Relaxed structures: Al0.4375Ga0.5625N/Al0.8125Ga0.1875N on AlN(0001)

Each layer is strained to the substrate's lattice, and an alloy is one quasirandom cell.

A superlattice of the two layers (Al32Ga16N48), relaxed in r2SCAN:
96
Lattice="6.204 0 0 -3.102 5.3728 0 0 0 30.4826" pbc="T T T"
N 0.034 1.808 0.634
N 3.066 1.81 0.621
N 1.552 4.439 0.627
N -1.553 4.479 0.651
Al -0.001 3.584 1.245
Al 1.555 0.896 1.256
Ga 4.647 0.895 1.265
Al 3.101 3.579 1.251
N 3.101 3.542 3.148
N 0.001 3.586 3.132
N 1.588 0.914 3.153
N 4.617 0.913 3.218
Ga 0.008 1.795 3.817
Al 3.094 1.798 3.823
Ga -1.554 4.477 3.814
Ga 1.553 4.468 3.834
N 3.095 1.833 5.731
N 0.004 1.795 5.761
N -1.584 4.46 5.772
N 1.581 4.455 5.795
Ga 1.555 0.896 6.424
Ga 4.646 0.903 6.411
Ga -0.007 3.584 6.438
Al 3.106 3.578 6.407
N 3.143 3.602 8.304
N 1.52 0.875 8.388
N 4.687 0.918 8.37
N -0.035 3.564 8.399
Al 0.006 1.792 9.002
Ga 3.101 1.801 8.999
Al -1.556 4.476 9.001
Ga 1.562 4.473 8.996
N 0.036 1.808 10.899
N 3.07 1.815 10.948
N -1.556 4.478 10.914
N 1.559 4.439 10.952
Al 1.549 0.893 11.537
Al -0.005 3.58 11.524
Ga 4.659 0.901 11.557
Al 3.111 3.584 11.554
N 1.584 0.913 13.438
N 3.106 3.543 13.448
N -0.002 3.58 13.414
N 4.622 0.915 13.507
Ga 0.009 1.795 14.121
Al 3.095 1.794 14.107
Ga -1.549 4.478 14.113
Ga 1.55 4.468 14.116
N 3.098 1.792 16.013
N 0.003 1.793 16.078
N -1.55 4.476 16.073
N 1.549 4.473 16.077
Al 4.644 0.899 16.644
Al 1.558 0.899 16.652
Al 0 3.582 16.669
Al 3.101 3.573 16.651
N 1.556 0.897 18.542
N 4.647 0.897 18.541
N 3.101 3.575 18.545
N -0.001 3.581 18.558
Al 0 1.786 19.142
Al -1.554 4.479 19.145
Al 1.553 4.478 19.146
Al 3.101 1.789 19.159
N 0.001 1.75 21.029
N -1.585 4.498 21.031
N 1.582 4.495 21.038
N 3.099 1.788 21.059
Al 1.547 0.893 21.662
Al 4.654 0.896 21.653
Ga -0.004 3.579 21.671
Al 3.104 3.582 21.653
N 4.688 0.915 23.543
N 3.137 3.601 23.543
N 1.516 0.875 23.564
N -0.033 3.562 23.625
Al 0.001 1.783 24.208
Ga 3.102 1.79 24.204
Al -1.556 4.482 24.205
Ga 1.558 4.481 24.216
N -0.001 1.787 26.108
N -1.555 4.478 26.105
N 3.103 1.791 26.163
N 1.553 4.479 26.17
Al 1.545 0.891 26.727
Al 4.659 0.899 26.742
Al -0.008 3.578 26.723
Al 3.109 3.585 26.737
N 1.547 0.891 28.619
N 4.655 0.897 28.633
N -0.006 3.581 28.619
N 3.106 3.584 28.625
Al 0.003 1.791 29.228
Al 3.098 1.792 29.218
Al -1.552 4.478 29.235
Al 1.55 4.474 29.219
